Relaxed structures from a DFT study of these cases:
- W on Ga's site with added H near the interface of amorphous HfO2 on amorphous InGa3Zn2O8
- W on Ga's site near the interface of amorphous HfO2 on amorphous InGa3Zn2O8

They can include metastable forms and reference structures, such as a clean host or a free molecule. Learned potentials proposed many of the starting structures, and made any amorphous part.

A periodic cell (Ga29HHf40In10O160WZn20, charge +4), relaxed in r2SCAN:
261
Lattice="11 0 0 0 11 0 0 0 25.96" pbc="T T T"
Ga 0.902 4.895 0.14
O 0.657 1.391 0.446
Ga 1.828 9.389 0.528
O 4.338 10.947 0.641
O 4.54 5.735 0.751
Zn 4.853 1.832 0.932
O 10.303 5.844 0.928
O 0.5 8.131 0.869
O 3.437 8.452 0.897
In 9.774 2.438 1.061
O 7.761 9.943 1.312
O 1.841 5.578 1.637
Zn 7.343 0.825 1.702
O 7.225 5.83 1.69
Zn 7.129 7.943 1.712
In 9.848 9.799 1.793
O 1.094 10.384 1.947
Zn 5.735 4.545 1.966
O 3.23 1.964 2.115
O 6.245 2.599 2.123
Ga 4.539 9.751 2.072
Ga 1.458 1.291 2.164
Zn 2.704 3.838 2.272
Ga 0.489 6.804 2.275
O 9.07 7.754 2.309
O 9.39 0.856 2.447
In 3.465 6.791 2.401
O 0.81 3.102 2.508
O 8.935 3.676 2.54
Ga 8.944 5.557 2.493
O 5.285 8.055 2.789
O 5.807 0.035 2.95
O 1.69 7.853 3.206
O 4.172 4.76 3.271
O 3.401 10.134 3.496
Zn 7.539 2.856 3.579
O 10.614 5.767 3.557
Zn 4.097 1.004 3.665
Ga 1.547 9.672 3.714
Ga 0.311 4.108 3.98
O 10.297 9.627 4.002
O 1.183 0.71 4.084
O 8.197 6.014 4.265
In 9.035 7.943 4.417
Ga 6.734 10.557 4.429
In 10.07 0.768 4.458
Ga 5.443 7.788 4.638
O 3.569 6.892 4.688
O 7.072 8.796 4.743
O 8.005 0.862 4.945
O 10.318 2.904 5.006
O 1.811 4.598 5.029
Ga 3.637 5.027 5.034
O 6.604 3.468 5.129
O 3.609 2.01 5.189
Ga 7.221 5.129 5.466
O 5.786 6.247 5.633
O 1.646 9.326 5.607
O 5.796 0.148 5.919
Ga 2.736 7.94 5.945
In 1.897 1.194 6.007
Zn 4.977 2.865 6.123
O 4.531 8.587 6.299
O 9.756 7.815 6.38
O 10.75 0.278 6.557
Zn 10.973 9.286 6.564
Ga 7.356 0.995 6.717
Ga 10.389 3.191 6.799
O 3.842 4.493 6.897
Zn 1.665 5.107 6.924
Ga 4.664 10.276 7.033
O 10.753 4.938 7.225
O 8.036 5.13 7.162
O 1.076 2.606 7.344
Ga 9.504 6.277 7.266
Zn 5.587 7.131 7.308
O 3.006 0.002 7.398
O 2.046 7.043 7.416
O 6.157 2.197 7.52
O 8.977 2.2 7.537
O 8.169 10.654 7.829
Ga 9.816 0.507 8.164
O 7.101 7.585 8.379
In 7.475 3.543 8.461
O 5.583 10.318 8.619
O 0.322 9.78 8.658
O 4.474 6.542 8.789
Ga 4.12 4.606 8.898
Ga 7.244 9.349 8.858
Ga 2.124 10.327 8.861
Zn 5.333 1.375 9.144
Zn 1.692 2.672 9.107
O 9.867 6.765 9.092
Ga 2.721 7.188 9.173
O 3.72 2.817 9.258
O 3.215 8.998 9.566
O 5.999 4.568 9.671
O 2.422 5.419 9.787
O 9.071 4.053 9.886
O 1.949 0.765 9.961
O 9.836 0.768 10.01
O 7.064 2.048 9.979
In 6.121 6.695 10.151
Ga 10.61 9.062 10.2
O 8.792 9.105 10.252
W 9.426 5.687 10.446
H 0.73 6.812 10.524
O 1.026 7.732 10.518
O 6.28 8.851 10.587
Ga 4.624 9.784 10.687
O 4.779 0.602 10.825
O 0.944 3.173 10.811
Ga 8.278 1.083 10.964
Zn 0.516 0.704 11.153
O 7.981 6.289 11.229
In 3.316 1.929 11.303
Zn 6.729 3.358 11.406
Ga 1.862 4.694 11.543
O 10.807 5.515 11.569
Ga 7.726 9.124 11.787
O 3.509 3.918 11.879
O 5.024 6.606 11.902
O 0.185 9.672 11.91
O 7.533 10.905 12.189
O 8.256 2.338 12.332
In 10.178 3.139 12.373
O 4.239 9.295 12.408
Ga 1.063 8.093 12.631
Ga 4.681 5.034 12.682
O 10.834 1.243 12.8
O 1.963 6.357 12.789
O 2.575 1.005 12.98
O 6.107 3.944 13.04
Zn 5.537 8.04 13.176
O 7.482 8.145 13.242
O 1.071 3.785 13.312
O 10.48 7.46 13.446
Zn 10.329 10.488 13.51
Zn 3.296 10.296 13.672
O 9.477 4.526 13.755
Hf 0.196 5.607 13.991
Hf 7.173 0.874 14.132
O 1.988 8.654 14.161
Hf 1.361 1.929 14.303
O 4.311 5.285 14.503
Zn 8.82 7.468 14.486
O 8.787 10.734 14.643
Hf 3.159 7.007 14.806
O 5.431 1.929 14.853
O 4.923 7.975 14.994
O 0.483 0.063 15.14
Hf 5.719 3.951 15.162
O 6.121 10.543 15.246
O 10.599 2.48 15.254
O 8.07 2.167 15.376
O 1.673 5.727 15.378
O 3.116 10.678 15.543
O 7.302 5.031 15.646
O 2.548 2.645 15.671
Hf 9.175 4.019 15.823
O 10.151 5.853 15.755
Hf 9.703 0.899 16.076
O 8.023 7.874 16.142
Hf 1.419 9.575 16.296
Hf 4.675 0.683 16.353
Hf 6.218 8.8 16.442
O 2.67 7.756 16.637
O 10.995 8.084 16.729
O 5.369 3.988 17.118
O 0.171 3.998 17.151
Hf 0.765 6.221 17.154
O 10.264 10.391 17.419
Hf 2.018 3.133 17.495
O 5.529 7.247 17.611
O 4.873 9.86 17.641
O 6.13 1.228 17.666
O 8.537 4.31 17.719
Hf 6.912 5.632 17.813
Hf 9.18 8.496 17.78
O 3.626 1.815 17.934
O 9.525 1.85 17.862
O 7.529 9.711 17.898
O 2.188 10.053 17.994
O 2.356 5.038 18.064
Hf 3.694 8.146 18.461
O 1.109 1.656 18.551
O 8.288 6.862 18.694
Hf 5.404 2.844 18.852
Hf 10.119 3.651 18.925
O 10.811 5.773 18.932
O 1.707 7.574 19.051
Hf 10.276 0.449 19.195
Hf 6.63 0.044 19.298
Hf 2.816 0.458 19.402
O 6.206 4.763 19.457
O 10.18 8.461 19.562
O 3.91 6.535 19.727
O 7.074 2.125 19.835
O 4.79 0.971 20.026
Hf 1.857 5.693 19.996
O 3.483 9.481 20.078
O 8.549 10.831 20.108
O 0.922 3.858 20.205
O 8.964 4.543 20.313
O 0.889 10.793 20.263
O 10.014 2.09 20.424
O 4.261 3.472 20.427
Hf 9.512 6.515 20.482
Hf 0.966 8.793 20.587
O 6.272 9.793 20.919
O 2.481 1.603 21.131
Hf 4.814 5.36 21.194
Hf 7.673 3.324 21.327
O 0.453 6.784 21.318
O 8.129 7.709 21.345
Hf 0.678 2.296 21.529
O 2.74 5.616 21.791
Hf 8.206 9.661 21.814
Hf 4.498 9.07 21.875
Hf 4.31 2.041 22.021
O 6.696 4.949 22.017
O 5.368 7.206 22.046
O 10.361 9.444 21.974
O 2.377 8.456 22.106
O 6.31 2.176 22.518
O 9.181 5.747 22.535
O 4.335 10.989 22.531
O 8.804 2.799 22.911
O 4.313 3.991 22.901
Hf 7.287 6.729 22.98
O 0.605 3.493 23.116
Hf 1.716 6.81 23.106
O 0.499 0.968 23.232
O 7.188 8.787 23.45
O 8.748 10.786 23.487
Hf 9.768 4.343 23.824
Hf 10.746 10.184 23.77
O 3.25 1.751 24.034
O 0.458 8.252 24.024
O 4.273 8.929 24.021
Hf 7.178 2.225 24.412
O 3.141 6.341 24.442
O 0.35 5.817 24.49
O 5.831 5.97 24.489
Hf 3.988 10.876 24.55
O 6.129 0.348 24.705
Hf 1.348 2.165 24.697
Hf 4.201 4.482 24.785
O 8.454 6.773 24.784
O 8.126 3.972 25.015
O 1.936 10.396 24.965
Hf 7.55 9.971 25.129
O 5.509 3.033 25.416
Hf 10.235 7.384 25.385
Hf 4.668 7.469 25.353
O 10.746 3.505 25.515
O 9.664 9.458 25.493
O 2.4 3.815 25.567
Zn 7.293 5.507 25.779
O 8.269 1.301 25.888
O 6.295 8.435 25.947

A periodic cell (Ga29HHf40In10O160WZn20), relaxed in r2SCAN:
261
Lattice="11 0 0 0 11 0 0 0 25.96" pbc="T T T"
Ga 0.851 4.838 0.205
O 0.602 1.319 0.355
Ga 1.808 9.326 0.521
O 4.255 10.979 0.634
O 4.502 5.723 0.687
O 0.62 7.947 0.739
O 3.456 8.447 0.884
Zn 4.741 1.876 0.98
O 10.243 5.797 0.95
In 9.69 2.457 1.076
O 7.655 9.969 1.303
Zn 7.256 0.857 1.708
O 1.811 5.5 1.686
O 7.169 5.866 1.66
Zn 7.075 7.963 1.752
In 9.761 9.859 1.783
O 1.001 10.334 1.879
Zn 5.728 4.559 2.048
Ga 1.366 1.286 2.104
O 6.199 2.603 2.109
Ga 4.491 9.764 2.075
O 3.124 2.016 2.15
O 9.072 7.808 2.224
Ga 0.465 6.764 2.269
O 9.307 0.875 2.433
O 0.562 3.042 2.354
In 3.436 6.78 2.418
Ga 8.869 5.57 2.49
O 8.827 3.698 2.556
Zn 2.615 3.832 2.667
O 5.243 8.067 2.807
O 5.723 0.051 2.962
O 1.645 7.854 3.159
O 4.248 4.893 3.302
O 3.303 10.143 3.438
Zn 7.491 2.808 3.642
O 10.533 5.777 3.559
Zn 3.999 0.99 3.685
Ga 1.453 9.669 3.696
Ga 0.17 4.066 3.881
O 10.282 9.664 3.935
O 1.143 0.738 4.013
O 8.073 6.128 4.179
In 9.027 7.994 4.389
Ga 6.69 10.632 4.449
In 10.046 0.786 4.473
O 1.901 4.337 4.53
Ga 5.434 7.834 4.671
O 7.068 8.868 4.687
O 3.494 6.94 4.754
O 7.957 0.995 4.873
O 10.257 2.919 4.998
O 6.516 3.593 5.081
Ga 3.53 5.08 5.061
O 3.619 1.965 5.243
Ga 7.201 5.22 5.466
O 1.614 9.369 5.579
O 5.787 6.349 5.721
O 5.828 0.226 5.967
In 1.871 1.157 6.011
Ga 2.737 8.032 6.031
Zn 4.965 2.914 6.134
O 9.794 7.877 6.316
O 4.54 8.687 6.3
O 10.787 0.304 6.545
Ga 7.413 1.118 6.713
Zn 0.02 9.303 6.697
Ga 10.456 3.278 6.78
O 3.688 4.586 6.908
O 10.923 5.045 7.033
O 8.175 5.174 7.063
Ga 4.689 10.364 7.096
Ga 9.621 6.334 7.222
O 1.101 2.629 7.344
O 2.993 0.005 7.434
Zn 1.791 5.205 7.443
Zn 5.528 7.248 7.384
O 6.235 2.344 7.51
O 9.041 2.272 7.506
O 2.048 7.231 7.541
O 8.245 10.749 7.749
Ga 9.882 0.58 8.19
O 7.14 7.668 8.344
In 7.622 3.665 8.476
O 5.686 10.409 8.637
O 0.339 9.759 8.713
Ga 7.359 9.438 8.817
Ga 4.199 4.629 8.918
O 4.468 6.603 8.892
Ga 2.143 10.306 8.923
O 9.993 6.922 8.989
Zn 5.45 1.481 9.137
Zn 1.744 2.58 9.093
O 3.788 2.812 9.195
Ga 2.692 7.296 9.336
O 9.391 4.299 9.642
O 2.392 5.35 9.586
O 3.387 9.101 9.573
O 6.068 4.631 9.663
O 1.983 0.75 10.039
O 9.957 1.024 10.014
O 7.177 2.154 9.973
In 6.22 6.761 10.129
O 8.849 9.451 10.132
Ga 10.634 8.714 10.164
W 9.643 5.883 10.47
O 1.286 7.744 10.571
O 6.405 8.892 10.58
Ga 4.776 9.874 10.655
O 4.936 0.693 10.833
O 1.132 3.167 10.848
Ga 8.359 1.145 10.946
Zn 0.491 0.47 11.177
In 3.395 1.957 11.241
O 8.039 6.091 11.156
H 9.917 7.561 11.246
Zn 6.931 3.5 11.41
Ga 1.953 4.802 11.406
O 3.618 4 11.719
O 10.894 5.345 11.696
Ga 7.88 9.223 11.706
O 5.137 6.676 11.909
O 0.169 9.636 11.898
In 10.415 3.102 12.196
O 8.452 2.457 12.258
O 7.671 10.991 12.261
O 4.511 9.353 12.397
Ga 1.194 8.029 12.468
Ga 4.767 5.074 12.583
O 2.095 6.269 12.789
O 0.042 1.238 12.929
O 2.892 0.954 12.986
O 6.218 4.055 13.039
O 7.703 8.182 13.144
Zn 5.751 8.075 13.168
O 1.306 3.723 13.399
O 10.707 7.449 13.534
Zn 10.443 10.365 13.53
Zn 3.494 10.214 13.659
O 9.783 4.236 13.888
Hf 0.307 5.556 13.969
O 2.176 8.597 14.039
Hf 7.39 0.824 14.198
Hf 1.653 1.941 14.164
O 4.304 5.26 14.413
Zn 9.002 7.609 14.488
Hf 3.243 6.968 14.746
O 8.937 10.674 14.74
O 5.743 2.026 14.793
O 5.007 7.95 14.958
Hf 5.72 4.021 15.103
O 0.55 10.743 15.108
O 8.521 2.153 15.324
O 6.174 10.612 15.294
O 1.718 5.709 15.412
O 3.103 2.489 15.542
O 3.326 10.584 15.548
O 7.311 5.077 15.632
O 10.106 5.975 15.688
O 0.495 2.129 15.82
Hf 9.132 4.136 15.84
Hf 9.978 0.841 16.124
O 8.013 7.989 16.071
Hf 4.598 0.991 16.18
Hf 1.607 9.448 16.199
Hf 6.19 8.851 16.471
O 2.797 7.706 16.618
O 0.052 8.115 16.742
O 5.407 3.935 17.086
O 10.976 4.098 17.062
Hf 0.706 6.202 17.133
Hf 1.853 2.989 17.204
O 10.103 10.38 17.518
O 5.97 1.19 17.641
O 5.519 7.17 17.565
O 8.438 4.24 17.742
Hf 9.161 8.483 17.742
O 3.507 1.848 17.918
O 9.542 1.822 17.89
Hf 6.848 5.583 17.857
O 4.946 9.706 17.939
O 7.496 9.653 17.949
O 2.14 10.129 17.919
O 2.202 4.826 18.039
Hf 3.717 8.06 18.48
O 1.055 1.8 18.615
O 8.258 6.832 18.642
Hf 5.287 2.818 18.854
Hf 10.072 3.631 18.917
O 10.759 5.751 18.915
O 1.68 7.498 18.984
Hf 10.082 0.411 19.276
Hf 6.422 10.926 19.256
Hf 2.677 0.5 19.367
O 6.096 4.732 19.477
O 10.152 8.428 19.542
O 3.861 6.435 19.696
O 6.934 2.071 19.813
O 4.638 0.928 20.013
Hf 1.796 5.613 19.955
O 3.26 9.409 20.103
O 8.373 10.801 20.131
O 0.783 10.778 20.197
O 0.73 3.906 20.335
O 8.856 4.519 20.257
O 4.166 3.438 20.446
O 9.853 2.08 20.475
Hf 9.474 6.49 20.45
Hf 0.976 8.763 20.529
O 6.146 9.742 20.956
O 2.356 1.611 21.154
Hf 4.747 5.306 21.228
Hf 7.625 3.25 21.295
O 0.421 6.782 21.263
O 8.052 7.677 21.287
Hf 0.548 2.298 21.554
O 2.662 5.586 21.77
Hf 8.127 9.614 21.817
Hf 4.37 9.036 21.884
O 10.283 9.466 21.925
Hf 4.202 2.01 22.03
O 6.65 4.887 22.006
O 5.305 7.176 22.016
O 2.277 8.43 22.163
O 9.159 5.715 22.439
O 6.222 2.132 22.491
O 4.204 10.958 22.512
O 4.245 3.971 22.913
Hf 7.258 6.669 22.936
O 8.693 2.828 22.952
O 0.462 3.493 23.131
Hf 1.614 6.751 23.101
O 0.423 0.937 23.224
O 7.247 8.686 23.491
O 8.687 10.754 23.484
Hf 10.678 10.142 23.749
Hf 9.631 4.407 23.901
O 0.278 8.175 23.944
O 3.154 1.713 24.018
O 4.279 8.918 24.005
Hf 7.089 2.187 24.402
O 5.801 5.954 24.438
O 3.103 6.361 24.394
O 0.304 5.781 24.527
Hf 3.897 10.853 24.55
O 6.047 0.296 24.651
Hf 1.248 2.187 24.665
O 8.504 6.472 24.698
Hf 4.128 4.478 24.811
O 1.89 10.26 24.91
O 8.035 3.879 25.11
Hf 7.491 9.979 25.146
Hf 4.651 7.447 25.342
O 5.41 2.989 25.387
Hf 10.171 7.353 25.416
O 10.663 3.487 25.518
O 2.318 3.818 25.48
O 9.61 9.408 25.512
O 8.19 1.227 25.845
Zn 7.177 5.451 25.782
O 6.309 8.375 25.919

A periodic cell (Ga29HHf40In10O160WZn20, charge +3, net moment 1 μB), relaxed in r2SCAN:
261
Lattice="11 0 0 0 11 0 0 0 25.96" pbc="T T T"
O 6.258 8.436 0.007
Ga 0.861 4.91 0.149
O 0.64 1.452 0.518
Ga 1.804 9.427 0.576
O 4.365 10.97 0.66
O 4.515 5.75 0.785
O 10.282 5.883 0.934
O 0.437 8.194 0.879
O 3.413 8.478 0.924
Zn 4.849 1.865 0.965
In 9.735 2.438 1.077
O 7.74 9.965 1.311
O 1.835 5.622 1.609
Zn 7.318 0.839 1.739
O 7.201 5.851 1.723
Zn 7.111 7.976 1.755
In 9.817 9.813 1.855
O 1.07 10.424 1.981
O 3.233 2.002 2.133
O 6.252 2.648 2.121
Zn 5.7 4.584 2.055
Ga 4.538 9.795 2.111
Ga 1.458 1.337 2.227
Zn 2.698 3.884 2.308
Ga 0.497 6.84 2.263
O 9.038 7.781 2.363
O 9.359 0.881 2.499
O 8.97 3.722 2.535
Ga 8.932 5.607 2.532
In 3.464 6.819 2.478
O 0.848 3.165 2.596
O 5.283 8.105 2.813
O 5.819 0.08 3.017
O 1.704 7.882 3.196
O 4.108 4.808 3.35
O 3.38 10.187 3.503
Zn 7.583 2.911 3.572
O 10.631 5.833 3.564
Zn 4.1 1.048 3.709
Ga 1.523 9.695 3.742
Ga 0.3 4.175 4.042
O 10.325 9.644 4.032
O 1.184 0.766 4.107
O 8.233 6.003 4.309
In 10.101 0.825 4.533
In 9.089 7.924 4.506
Ga 6.777 10.645 4.506
Ga 5.517 7.86 4.66
O 7.142 8.876 4.724
O 3.613 6.938 4.768
O 8.069 0.92 5.021
O 10.313 3.011 5.093
O 6.637 3.503 5.08
O 3.636 2.059 5.228
O 1.736 4.782 5.173
Ga 3.604 5.058 5.16
Ga 7.253 5.13 5.544
O 5.925 6.379 5.649
O 1.658 9.357 5.613
O 5.868 0.256 5.999
In 1.927 1.211 6.044
Ga 2.864 8.08 6
Zn 5.117 2.802 6.159
O 4.648 8.693 6.304
O 9.822 7.79 6.47
O 10.832 0.312 6.597
Zn 10.992 9.311 6.627
Ga 7.486 1.058 6.824
O 4.184 4.467 6.828
Zn 1.183 5.703 6.769
Ga 10.436 3.357 6.895
Ga 4.766 10.35 7.129
O 1.09 2.641 7.339
O 7.92 5.146 7.29
Zn 5.752 7.219 7.331
O 10.527 5.121 7.439
O 3.055 10.994 7.404
O 2.099 7.233 7.47
O 6.335 2.276 7.611
Ga 9.102 6.557 7.647
O 9.115 2.266 7.655
O 8.334 10.71 7.869
Ga 9.962 0.572 8.27
O 7.454 7.617 8.262
In 7.681 3.565 8.698
Ga 4.275 4.57 8.741
O 4.619 6.64 8.737
O 0.327 9.773 8.678
O 5.78 10.347 8.65
Ga 2.175 10.214 8.841
Ga 7.436 9.378 8.91
Zn 1.893 2.501 8.992
Zn 5.477 1.441 9.234
O 3.85 2.749 9.213
H 10.856 6.395 9.245
Ga 2.818 7.207 9.256
O 10.037 6.909 9.371
O 3.452 9.024 9.418
O 6.014 4.552 9.641
O 2.696 5.333 9.599
O 2.003 0.61 9.976
O 9.938 0.965 10.137
O 7.199 1.95 10.11
In 6.204 6.599 10.138
Ga 10.68 8.693 10.094
O 8.88 9.296 10.266
O 8.838 4.142 10.472
O 1.358 7.784 10.472
O 6.362 8.745 10.537
Ga 4.755 9.754 10.638
O 1.252 2.937 10.769
O 4.871 0.564 10.869
O 0.275 5.26 11.008
Ga 8.278 0.79 11.051
Zn 0.6 0.27 11.183
Ga 2.015 4.649 11.19
O 8.041 6.769 11.193
In 3.329 1.838 11.267
W 9.559 5.764 11.394
Zn 7.217 3.35 11.563
In 10.314 2.862 11.784
Ga 7.827 8.77 11.796
O 3.486 3.813 11.95
O 5.038 6.551 11.868
O 0.093 9.474 11.912
O 4.277 9.171 12.325
O 7.586 10.593 12.289
Ga 1.203 7.894 12.364
O 8.343 1.989 12.531
Ga 4.722 4.948 12.574
O 10.887 1.094 12.781
O 2.106 6.188 12.843
O 10.505 7.006 12.763
O 2.647 0.812 12.943
O 9.517 4.624 12.933
O 6.252 4.035 12.986
Zn 5.556 7.964 13.165
O 0.906 3.533 13.343
O 7.501 8.013 13.438
Zn 10.254 10.322 13.468
Zn 3.351 10.109 13.621
Hf 0.368 5.385 13.822
Hf 7.295 0.788 14.098
O 1.91 8.46 14.079
Hf 1.369 1.731 14.17
O 4.347 5.195 14.441
O 5.566 1.967 14.75
Zn 8.331 6.743 14.664
O 8.832 10.655 14.739
Hf 3.147 6.862 14.753
Hf 5.819 3.959 15.048
O 4.856 7.91 14.981
O 0.493 10.906 15.099
O 6.037 10.561 15.243
O 8.283 2.141 15.346
O 7.472 5.013 15.432
O 1.646 5.564 15.412
O 10.025 5.695 15.352
O 2.79 2.271 15.536
O 3.196 10.452 15.506
O 10.985 2.386 15.622
Hf 9.209 3.903 16.015
Hf 9.805 0.827 16.112
Hf 4.523 0.86 16.164
Hf 1.463 9.444 16.193
O 7.801 7.646 16.319
Hf 6.109 8.846 16.44
O 2.603 7.63 16.619
O 10.891 7.999 16.669
O 5.517 4.042 17.035
Hf 1.797 3.018 17.18
O 10.994 4.164 17.174
Hf 0.766 6.218 17.176
O 10.151 10.36 17.477
O 5.932 1.246 17.58
O 5.393 7.238 17.622
O 8.448 4.338 17.741
Hf 6.825 5.73 17.838
Hf 9.095 8.463 17.765
O 7.475 9.723 17.828
O 4.862 9.811 17.806
O 3.491 1.927 17.907
O 9.461 1.885 17.863
O 2.114 10.054 17.908
O 2.238 4.832 18.067
O 1.006 1.733 18.472
Hf 3.626 8.126 18.461
Hf 5.281 2.893 18.784
O 8.221 6.868 18.788
Hf 10.085 3.673 19.017
O 10.755 5.78 18.965
O 1.619 7.505 18.977
Hf 6.42 0.001 19.198
Hf 10.091 0.436 19.226
Hf 2.693 0.503 19.329
O 6.074 4.849 19.439
O 10.123 8.458 19.538
O 3.801 6.521 19.73
O 6.918 2.145 19.769
O 4.644 0.951 19.97
Hf 1.788 5.635 19.991
O 3.265 9.465 20.081
O 8.367 10.83 20.074
O 0.775 10.817 20.189
O 0.76 3.877 20.339
O 8.867 4.547 20.326
O 4.219 3.47 20.44
O 9.909 2.075 20.455
Hf 9.458 6.532 20.517
Hf 0.935 8.799 20.537
O 6.131 9.769 20.873
O 2.38 1.611 21.107
Hf 4.746 5.364 21.207
Hf 7.564 3.293 21.305
O 0.416 6.813 21.304
O 8.053 7.72 21.359
Hf 0.578 2.251 21.58
O 2.66 5.6 21.796
Hf 8.069 9.669 21.791
Hf 4.378 9.073 21.88
O 10.269 9.472 21.921
Hf 4.22 2.04 22.011
O 6.638 4.946 22.009
O 5.283 7.21 22.048
O 2.292 8.47 22.127
O 6.231 2.162 22.502
O 9.134 5.771 22.547
O 4.257 10.99 22.528
O 8.726 2.813 22.893
O 4.255 3.995 22.909
Hf 7.218 6.731 22.999
Hf 1.655 6.811 23.111
O 0.543 3.462 23.155
O 0.431 0.949 23.273
O 7.103 8.787 23.45
O 8.655 10.79 23.456
Hf 10.636 10.169 23.732
Hf 9.709 4.346 23.829
O 3.193 1.754 24.019
O 0.386 8.262 24.009
O 4.223 8.942 24.035
Hf 7.125 2.227 24.408
O 3.095 6.36 24.447
O 0.294 5.825 24.487
O 5.78 5.982 24.503
Hf 3.955 10.891 24.57
O 6.092 0.356 24.686
Hf 1.308 2.16 24.733
Hf 4.161 4.496 24.793
O 8.4 6.786 24.794
O 8.061 3.993 25
O 1.928 10.442 25.02
Hf 7.494 9.966 25.139
O 5.458 3.032 25.399
Hf 10.182 7.402 25.395
Hf 4.612 7.486 25.392
O 10.69 3.523 25.53
O 9.59 9.462 25.464
O 2.353 3.826 25.554
Zn 7.244 5.519 25.814
O 8.224 1.326 25.893
